Relaxed surfaces of Pb3Tb14Se24 (C2)

Miller indices refer to the conventional cell with roughly a = 12.5 Å, b = 8.8 Å, c = 19.8 Å, beta = 108.4°. A slab's termination, or an adsorbate's site, needn't be the most stable one. Unless it was free, the lattice is the bulk crystal's, which may come from another functional.

A (10-1) slab (6 Pb, 48 Se and 28 Tb atoms), relaxed in r2SCAN+rVV10 with the first 33 atoms held:
82
Lattice="8.7108 0 0 0 19.6274 0 0 0 27.5064" pbc="T T F"
Tb 1.105 0.544 11.727
Se 3.817 15.866 11.654
Tb 8.707 7.928 11.769
Pb 6.564 17.611 11.802
Tb 1.089 15.014 11.934
Se 3.805 19.229 11.917
Se 4.941 11.914 12.057
Tb 7.609 4.021 12.296
Se 7.081 0.86 12.492
Se 1.624 3.248 12.707
Se 6.047 6.649 12.832
Se 2.624 8.952 13.046
Tb 3.281 5.956 13.215
Se 8.157 10.064 13.573
Se 0.519 17.417 13.557
Tb 5.393 9.364 13.699
Pb 4.337 1.951 13.753
Tb 5.393 14.166 13.808
Se 0.519 6.113 13.949
Se 8.157 13.466 13.934
Tb 3.281 17.574 14.292
Se 2.624 14.578 14.46
Se 6.047 16.882 14.675
Se 1.624 0.655 14.799
Se 7.081 3.043 15.014
Tb 7.609 19.509 15.211
Se 4.941 11.616 15.449
Se 3.805 4.301 15.589
Tb 1.089 8.516 15.572
Pb 6.564 5.919 15.704
Tb 8.707 15.602 15.738
Tb 1.105 3.359 15.779
Se 3.817 7.664 15.852
Se 4.895 15.524 7.735
Pb 0.191 0.099 8.044
Se 3.687 11.391 8.085
Tb 1.106 12.226 8.475
Se 7.101 12.756 8.531
Se 1.626 14.987 8.718
Tb 7.51 15.67 8.713
Se 6.115 18.437 8.829
Se 2.836 0.852 8.932
Tb 3.425 17.408 9.327
Se 8.103 2.2 9.606
Se 0.545 9.682 9.603
Tb 4.411 13.596 9.663
Pb 1.888 4.021 9.864
Se 8.156 5.677 9.994
Tb 5.422 1.166 10.142
Se 0.598 17.813 10.112
Tb 5.523 6.487 10.16
Se 2.795 6.809 10.403
Tb 3.246 9.99 10.503
Se 6.038 9.141 10.552
Se 4.903 3.804 11.151
Se 1.751 12.442 11.194
Se 7.002 14.763 11.221
Tb 7.648 11.648 11.255
Se 4.864 0.086 16.154
Se 6.983 8.8 16.268
Se 1.72 11.11 16.298
Tb 7.624 11.894 16.33
Se 6.015 14.409 16.882
Tb 3.228 13.572 17.029
Se 2.77 16.688 17.055
Se 0.577 5.833 17.258
Tb 5.468 17.07 17.347
Tb 5.455 2.698 17.377
Se 8.11 17.803 17.466
Se 8.153 1.693 17.663
Pb 1.786 0.246 17.893
Tb 4.428 9.905 17.879
Se 0.516 13.858 17.911
Tb 3.34 6.101 18.178
Se 2.837 2.908 18.424
Se 6.059 5.133 18.497
Tb 7.549 7.751 18.749
Se 1.651 8.568 18.795
Se 7.108 10.754 18.98
Tb 1.109 11.288 19.042
Se 3.689 12.156 19.407
Se 4.918 7.97 19.755

A (310) slab (9 Pb, 72 Se and 42 Tb atoms), relaxed in r2SCAN+rVV10 with the first 51 atoms held:
123
Lattice="14.4554 0 0 2.64 19.4419 0 0 0 26.2151" pbc="T T F"
Se 4.362 3.051 11.145
Se 11.011 15.913 11.126
Se 11.603 3.142 11.151
Se 15.014 9.574 11.151
Se 14.432 6.321 11.334
Se 10.941 8.529 11.345
Se 7.05 14.92 11.328
Se 6.503 19.2 11.259
Se 0.513 2.015 11.386
Se 10.522 12.648 11.352
Se 9.705 0.524 11.922
Se 7.745 3.821 11.887
Se 5.709 7.073 11.935
Se 3.826 10.199 11.935
Se 16.189 13.476 11.879
Se 14.269 16.578 11.905
Tb 12.529 0.346 12.31
Pb 6.565 1.071 12.314
Tb 8.587 6.972 12.325
Tb 2.64 7.636 12.345
Tb 4.556 13.153 12.312
Tb 13.156 13.945 12.295
Se 3.205 18.573 13.041
Tb 2.631 1.521 13.239
Pb 13.833 4.079 13.248
Se 2.473 4.875 13.163
Se 11.054 5.779 13.183
Tb 13.123 8.172 13.182
Se 13.036 11.237 13.187
Se 7.099 12.166 13.155
Tb 9.186 14.341 13.211
Pb 5.964 16.959 13.205
Se 9.027 17.628 13.195
Tb 15.876 11.164 13.573
Tb 11.85 17.6 13.591
Tb 9.834 3.181 13.718
Tb 5.289 4.809 13.673
Tb 16.447 15.966 13.66
Tb 5.928 9.601 13.791
Se 15.578 8.481 14.604
Se 11.65 14.865 14.588
Se 12.236 1.982 14.714
Se 5.022 2.073 14.72
Se 8.432 8.504 14.72
Se 4.429 14.844 14.695
Se 14.377 18.131 14.829
Se 7.851 5.252 14.904
Se 4.359 7.46 14.914
Se 3.94 11.579 14.921
Se 14.924 13.851 14.897
Se 8.387 0.946 14.956
Se 2.989 15.257 7.558
Se 10.393 1.513 7.678
Se 6.779 8.112 7.736
Se 1.937 1.911 8.294
Se 14.093 5.033 8.328
Se 12.35 8.41 8.312
Se 10.077 11.334 8.328
Se 8.42 14.818 8.299
Se 6.241 17.823 8.323
Pb 13.065 2.112 8.667
Tb 5.386 15.142 8.79
Tb 9.388 8.673 8.86
Tb 4.415 1.093 8.973
Tb 14.908 7.642 8.977
Tb 10.944 14.013 9.017
Se 7.127 0.32 9.272
Pb 6.145 5.838 9.308
Pb 12.68 18.645 9.288
Se 9.213 5.767 9.383
Se 3.182 6.987 9.426
Se 5.268 12.226 9.387
Se 13.636 13.323 9.403
Se 15.676 18.651 9.534
Tb 5.3 9.344 9.742
Tb 15.877 15.356 9.738
Tb 9.199 2.639 9.876
Tb 3.95 18.818 10.096
Tb 1.87 4.175 10.153
Tb 11.888 5.962 10.181
Tb 12.426 10.695 10.241
Tb 7.937 12.349 10.209
Tb 8.5 17.123 10.185
Se 7.761 9.581 11.005
Se 3.848 15.955 11.037
Se 9.747 12.266 15.183
Se 13.646 5.98 15.337
Se 5.879 18.833 15.377
Se 7.71 15.641 15.824
Se 1.205 2.855 15.885
Se 11.75 9.217 15.898
Tb 12.757 12.046 15.903
Tb 8.817 18.668 15.893
Tb 2.219 5.78 15.966
Tb 6.505 12.873 16.182
Tb 10.518 6.53 16.286
Tb 10.624 0.587 16.617
Tb 6.616 7.184 16.625
Pb 17.074 19.398 16.639
Se 10.215 3.633 16.692
Se 6.266 10.07 16.698
Tb 2.633 13.326 16.673
Se 2.245 16.295 16.762
Se 11.207 17.529 16.83
Pb 7.015 2.959 16.933
Se 4.716 4.709 16.913
Se 15.172 11.035 16.857
Pb 13.584 15.758 16.887
Tb 9.048 10.173 17.027
Tb 9.96 14.352 17.07
Tb 4.988 16.522 17.107
Tb 3.41 1.533 17.211
Tb 12.976 3.768 17.173
Tb 14.131 8.15 17.209
Se 5.824 0.687 18.234
Se 8.809 7.581 18.24
Se 12.343 13.558 18.213
Se 4.864 13.93 18.207
Se 1.776 6.912 18.303
Se 12.624 1.213 18.436
Se 12.336 6.195 18.424
Se 8.365 12.563 18.391
Se 4.648 18.968 18.607
